Relaxed point defects in In3GaSb4 (P-43m)

Each is one defect in a periodic cell, named by the atoms that it adds and removes. Nearby atoms may have rearranged, and its site needn't be the most stable one. Unless it was free, the lattice is the bulk crystal's, which may come from another functional.

Hf in place of one In atom (Ga6HfIn17Sb24, charge -1, atomic moments summing to 1.1 μB), relaxed in r2SCAN+rVV10:
48
Lattice="6.4177 -6.4177 6.4177 6.4177 -6.4177 -6.4177 6.4177 12.8353 0" pbc="T T T"
Sb 7.931 -4.881 -4.862
Sb 11.274 4.863 -4.876
In 9.631 -6.432 -3.238
Hf 6.405 -3.208 -3.223
In 12.818 -3.175 -3.215
In 9.612 -0.017 -3.193
In 12.821 3.218 -3.203
In 9.648 6.428 -3.186
Sb 7.958 -7.959 -1.551
Sb 11.281 -4.855 -1.576
Sb 7.922 -1.561 -1.553
Sb 14.38 -1.535 -1.552
Sb 11.279 1.548 -1.551
Sb 7.96 4.874 -1.551
Sb 7.986 11.263 -1.556
Sb 4.924 -4.874 -1.537
Sb 4.893 1.548 -1.536
In 9.628 -9.616 -0.023
Ga 12.829 -6.392 -0.04
In 9.607 -3.216 -0.012
In 16.034 -3.21 -0.006
Ga 6.448 0.011 0.028
Ga 12.831 0.005 -0.003
In 3.19 3.176 -0.006
In 9.622 3.211 -0.006
Ga 6.417 6.421 0.006
Ga 12.841 6.399 0.035
In 9.64 9.589 0
Ga 6.438 12.799 -0.012
Sb 11.315 -7.96 1.511
Sb 14.388 -4.876 1.541
Sb 4.882 -1.561 1.541
Sb 11.291 -1.559 1.534
Sb 14.397 1.532 1.538
Sb 4.855 4.88 1.526
Sb 7.977 -4.883 1.573
Sb 7.969 1.576 1.575
Sb 11.294 4.842 1.564
Sb 7.953 7.964 1.564
In 9.66 -6.431 3.211
In 6.421 -3.212 3.212
In 12.841 -3.213 3.201
In 9.638 -0.004 3.198
In 12.857 3.185 3.207
In 9.636 6.419 3.203
Sb 4.882 -4.884 4.872
Sb 7.973 -1.543 4.861
Sb 11.292 1.545 4.87

Hf in place of one In atom (Ga6HfIn17Sb24, charge -3), relaxed in r2SCAN+rVV10:
48
Lattice="6.4177 -6.4177 6.4177 6.4177 -6.4177 -6.4177 6.4177 12.8353 0" pbc="T T T"
Ga 6.514 -6.376 -6.28
Sb 11.24 4.869 -4.863
Sb 7.875 -4.755 -4.585
Hf 6.166 -3.035 -3.365
In 9.685 -6.48 -3.284
In 9.628 -0.045 -3.257
In 12.781 -3.173 -3.224
In 6.425 3.225 -3.195
In 12.748 3.202 -3.178
In 9.608 6.45 -3.228
Sb 4.924 -4.822 -1.654
Sb 7.998 -1.768 -1.731
Sb 11.286 -4.878 -1.574
Sb 14.328 -1.533 -1.551
Sb 14.328 4.912 -1.617
Sb 4.97 1.517 -1.513
Sb 11.216 1.521 -1.515
Sb 7.979 4.899 -1.515
Sb 7.958 11.276 -1.493
In 15.959 3.161 -0.156
Ga 12.902 -6.402 -0.111
Ga 6.599 -0.125 -0.083
In 9.6 -3.291 0.037
In 16.018 -3.188 -0.023
Ga 12.807 -0.002 0.019
In 3.135 3.044 0.011
Ga 6.418 6.43 0.034
Ga 12.797 6.434 0.002
In 9.635 9.541 -0.009
In 9.604 3.205 0.075
Sb 11.147 -7.849 1.293
Sb 14.373 -4.867 1.526
Sb 4.918 -1.586 1.46
Sb 14.349 1.576 1.53
Sb 4.831 4.832 1.451
Sb 7.988 -4.952 1.627
Sb 11.26 -1.561 1.555
Sb 7.915 1.559 1.574
Sb 11.272 4.864 1.596
Sb 7.934 7.975 1.609
In 6.404 -3.221 3.172
In 9.632 0.045 3.208
In 12.852 3.228 3.232
In 9.614 6.416 3.249
In 9.717 -6.493 3.306
Sb 8.017 -1.594 4.82
Sb 4.922 -4.909 4.879
Sb 11.303 1.562 4.891

Hf in place of one In atom (Ga6HfIn17Sb24, charge -2, atomic moments summing to 1.6 μB), relaxed in r2SCAN+rVV10:
48
Lattice="6.4177 -6.4177 6.4177 6.4177 -6.4177 -6.4177 6.4177 12.8353 0" pbc="T T T"
Sb 11.281 4.866 -4.886
Sb 7.948 -4.871 -4.843
Hf 6.401 -3.172 -3.265
In 9.627 -6.441 -3.224
In 12.82 -3.177 -3.211
In 9.615 -0.023 -3.197
In 6.425 3.195 -3.202
In 12.82 3.214 -3.207
In 9.657 6.424 -3.185
Sb 11.28 -4.852 -1.576
Sb 4.935 -4.835 -1.593
Sb 7.944 -1.588 -1.57
Sb 7.983 11.261 -1.551
Sb 14.374 -1.533 -1.543
Sb 4.893 1.528 -1.537
Sb 11.277 1.547 -1.546
Sb 7.974 4.864 -1.549
Sb 14.366 4.872 -1.548
In 9.621 -9.623 -0.022
Ga 12.821 -6.389 -0.033
In 9.616 -3.213 0.002
In 16.042 -3.214 -0.011
Ga 0.039 -0.019 -0.006
Ga 6.468 -0.015 0.014
Ga 12.835 0.01 0.014
In 3.201 3.166 -0.002
In 9.622 3.201 0.018
Ga 6.422 6.406 0.003
Ga 12.809 6.416 0.013
In 9.655 9.581 -0.008
Sb 11.275 -7.936 1.504
Sb 14.39 -4.871 1.541
Sb 4.879 -1.555 1.538
Sb 14.398 1.539 1.549
Sb 4.86 4.872 1.528
Sb 7.963 -4.874 1.561
Sb 11.298 -1.556 1.551
Sb 7.96 1.569 1.58
Sb 11.289 4.843 1.572
Sb 7.954 7.964 1.555
In 9.634 -6.421 3.211
In 6.416 -3.206 3.206
In 9.631 -0.009 3.21
In 12.854 3.191 3.211
In 9.628 6.416 3.21
Sb 4.883 -4.882 4.87
Sb 7.969 -1.552 4.872
Sb 11.301 1.538 4.867

Hf in place of one In atom (Ga6HfIn17Sb24, atomic moments summing to 0.6 μB), relaxed in r2SCAN+rVV10:
48
Lattice="6.4177 -6.4177 6.4177 6.4177 -6.4177 -6.4177 6.4177 12.8353 0" pbc="T T T"
Sb 7.934 -4.882 -4.892
Sb 11.304 4.845 -4.881
In 9.621 -6.432 -3.216
Hf 6.425 -3.213 -3.21
In 12.835 -3.191 -3.213
In 9.627 -0.009 -3.226
In 6.425 3.204 -3.214
In 12.849 3.189 -3.213
In 9.647 6.4 -3.226
Sb 11.282 -4.858 -1.574
Sb 14.393 -1.551 -1.553
Sb 11.294 1.525 -1.554
Sb 7.974 4.869 -1.554
Sb 7.986 11.255 -1.572
Sb 4.918 -4.9 -1.542
Sb 7.941 -1.539 -1.539
Sb 4.889 1.537 -1.547
Sb 14.383 4.858 -1.547
In 9.646 -9.641 -0.025
Ga 12.842 -6.394 -0.042
In 3.228 -3.222 -0.009
In 9.624 -3.221 -0.004
In 16.052 -3.22 -0.012
Ga 6.431 0.022 0.034
Ga 12.847 -0.016 -0.009
In 3.205 3.198 -0.024
In 9.633 3.198 -0.019
Ga 6.422 6.41 -0.007
Ga 12.837 6.371 0.035
Sb 11.332 -7.971 1.517
Sb 14.387 -4.87 1.537
Sb 4.875 -1.551 1.549
Sb 11.296 -1.557 1.535
Sb 14.401 1.529 1.529
Sb 4.871 4.863 1.529
Sb 7.977 7.951 1.535
Sb 7.978 -4.891 1.551
Sb 7.974 1.569 1.561
Sb 11.296 4.822 1.563
In 9.65 -6.43 3.202
In 6.426 -3.22 3.205
In 9.636 -0.007 3.188
In 12.855 3.165 3.206
In 9.633 6.399 3.189
Sb 7.974 -1.546 4.85
Sb 11.297 7.939 4.848
Sb 11.293 1.526 4.864
Ga 12.846 6.376 6.38

Hf in place of one In atom (Ga12HfIn35Sb48, charge +1), relaxed in r2SCAN+rVV10:
96
Lattice="6.4177 12.8353 6.4177 6.4177 6.4177 -12.8353 -6.4177 12.8353 -6.4177" pbc="T T T"
Sb 1.513 20.798 -17.718
In 3.22 19.25 -16.029
Sb 1.554 17.697 -14.385
Sb 4.863 27.213 -14.369
Ga 0.003 12.826 -12.827
In -3.202 16.035 -12.835
In 3.223 16.037 -12.832
Ga 0.029 19.209 -12.797
Ga 6.415 19.248 -12.83
In 3.217 22.453 -12.821
Sb 4.923 11.273 -11.266
Sb 1.554 14.377 -11.29
Sb -1.551 17.694 -11.273
Sb 4.864 17.716 -11.286
Sb 1.543 20.805 -11.28
Sb 4.865 24.138 -11.284
Hf 6.427 9.606 -9.616
In 3.209 12.845 -9.604
In 0.005 16.035 -9.606
In 6.416 16.054 -9.624
In 3.213 19.258 -9.615
In 9.613 19.259 -9.633
In 0.001 22.458 -9.61
In 6.414 22.455 -9.62
In 3.205 25.677 -9.616
In 6.421 28.866 -9.622
Sb 1.539 11.292 -7.971
Sb 7.92 11.295 -7.972
Sb -1.561 14.376 -7.957
Sb 4.873 14.398 -7.959
Sb 1.545 17.715 -7.962
Sb 7.963 17.716 -7.965
Sb 4.872 20.804 -7.954
Sb 1.547 24.129 -7.961
Sb 7.968 24.138 -7.968
Sb 4.879 27.216 -7.957
Sb 4.911 7.96 -7.946
In 3.206 9.652 -6.408
Ga -0.001 12.834 -6.414
Ga 6.39 12.859 -6.38
In 3.205 16.05 -6.41
In 9.616 16.043 -6.417
In -3.2 16.068 -6.426
Ga 0 19.25 -6.411
Ga 6.417 19.246 -6.415
In 3.208 22.461 -6.41
In 9.619 22.452 -6.427
Sb 1.551 7.969 -4.884
Sb -1.552 11.294 -4.875
Sb 1.541 14.386 -4.878
Sb 7.96 14.394 -4.862
Sb -1.544 17.709 -4.862
Sb 4.867 17.716 -4.868
Sb 11.285 17.699 -4.865
Sb 1.538 20.806 -4.872
Sb 7.955 20.811 -4.875
Sb 4.867 24.131 -4.866
Sb 4.867 11.295 -4.848
In -3.204 6.423 -3.212
In 3.219 6.432 -3.207
In 0.013 9.639 -3.214
In 3.204 12.854 -3.199
In 0.006 16.04 -3.204
In 6.414 16.056 -3.2
In 3.206 19.262 -3.206
In 9.621 19.257 -3.224
In -0.016 22.453 -3.21
In 6.409 22.458 -3.205
In 3.198 25.673 -3.214
Sb 1.546 4.874 -1.566
Sb -1.535 7.968 -1.554
Sb 1.546 17.714 -1.552
Sb 1.545 24.116 -1.556
Sb 4.872 7.968 -1.536
Sb 1.546 11.302 -1.547
Sb -1.544 14.389 -1.544
Sb 4.878 14.389 -1.54
Sb 7.977 17.718 -1.542
Sb 4.872 20.802 -1.542
Ga 0.031 6.435 -0.023
In 3.212 9.635 -0.002
Ga 6.418 12.827 0.002
In 3.208 16.045 -0.003
Ga 0.001 19.242 0.001
Ga 6.418 19.249 0
In 3.207 22.455 0.002
Sb 1.543 7.982 1.544
Sb 4.865 11.299 1.55
Sb 1.537 14.393 1.538
Sb 7.957 14.387 1.538
Sb 4.868 17.713 1.54
Sb 1.542 20.799 1.541
In 3.213 6.432 3.194
In 6.412 16.04 3.199
Sb 4.866 14.385 4.863
Ga 6.39 12.797 6.391

Hf in place of one In atom (Ga6HfIn17Sb24, charge +1), relaxed in HSE06:
48
Lattice="6.4177 -6.4177 6.4177 6.4177 -6.4177 -6.4177 6.4177 12.8353 0" pbc="T T T"
Sb 7.93 -4.869 -4.874
Sb 11.287 4.847 -4.863
In 9.632 -6.431 -3.198
Hf 6.418 -3.205 -3.192
In 9.643 0.006 -3.23
In 12.846 3.193 -3.211
In 9.615 6.401 -3.231
Sb 11.291 -4.866 -1.562
Sb 14.392 -1.55 -1.552
Sb 4.897 -4.895 -1.537
Sb 7.944 -1.527 -1.532
Sb 11.293 1.537 -1.549
Sb 4.868 1.557 -1.547
Sb 7.967 4.871 -1.548
Sb 14.392 4.857 -1.546
Ga 12.875 -6.386 -0.028
In 9.643 -3.224 0.001
In 16.047 -3.214 -0.011
Ga 6.391 0.037 0.04
Ga 12.846 -0.007 -0.007
In 3.211 3.227 -0.009
In 9.629 3.203 -0.022
In 16.048 3.181 -0.01
Ga 6.409 6.416 -0.007
Ga 12.863 6.374 0.039
In 9.616 9.634 0.001
Sb 11.32 -7.967 1.538
Sb 7.978 -4.87 1.55
Sb 11.29 -1.548 1.537
Sb 14.379 1.549 1.549
Sb 4.878 4.861 1.549
Sb 7.969 7.957 1.536
Sb 14.39 -4.858 1.556
Sb 4.863 -1.555 1.554
Sb 7.982 1.558 1.553
Sb 11.276 4.851 1.553
In 9.625 -6.411 3.219
In 6.421 -3.213 3.215
In 12.833 -3.2 3.206
In 9.637 -0.004 3.196
In 6.431 3.213 3.208
In 12.828 3.198 3.21
In 9.62 6.411 3.196
Sb 7.975 -1.546 4.854
Sb 11.284 1.541 4.864
Sb 14.384 4.86 4.858
Sb 11.285 7.954 4.852
Ga 12.799 6.38 6.392

Hf in place of one In atom (Ga6HfIn17Sb24, charge -3), relaxed in HSE06:
48
Lattice="6.4177 -6.4177 6.4177 6.4177 -6.4177 -6.4177 6.4177 12.8353 0" pbc="T T T"
Ga 6.516 -6.376 -6.294
Sb 11.242 4.869 -4.861
Sb 7.886 -4.749 -4.602
Hf 6.183 -3.041 -3.361
In 9.671 -6.471 -3.275
In 9.622 -0.048 -3.253
In 12.79 -3.178 -3.222
In 6.418 3.218 -3.197
In 12.757 3.205 -3.181
In 9.616 6.451 -3.225
Sb 4.918 -4.813 -1.656
Sb 7.993 -1.757 -1.725
Sb 11.285 -4.874 -1.577
Sb 14.332 4.905 -1.616
Sb 14.334 -1.535 -1.549
Sb 4.953 1.514 -1.526
Sb 11.218 1.527 -1.525
Sb 7.978 4.891 -1.523
Sb 7.964 11.266 -1.507
Ga 12.888 -6.406 -0.104
Ga 6.581 -0.119 -0.075
In 15.967 3.169 -0.145
In 9.598 -3.287 0.028
In 16.02 -3.19 -0.016
Ga 12.806 0 0.019
In 3.145 3.059 0.009
Ga 6.416 6.424 0.032
Ga 12.792 6.437 -0.001
In 9.642 9.551 -0.006
In 9.607 3.206 0.07
Sb 11.153 -7.862 1.318
Sb 14.372 -4.871 1.526
Sb 4.909 -1.584 1.481
Sb 14.359 1.575 1.53
Sb 4.834 4.831 1.467
Sb 7.991 -4.945 1.623
Sb 11.26 -1.566 1.553
Sb 7.926 1.56 1.576
Sb 11.269 4.857 1.602
Sb 7.938 7.976 1.601
In 6.407 -3.223 3.173
In 9.633 0.033 3.21
In 12.851 3.22 3.23
In 9.613 6.415 3.247
In 9.706 -6.494 3.296
Sb 8.011 -1.592 4.822
Sb 4.911 -4.9 4.871
Sb 11.297 1.559 4.889
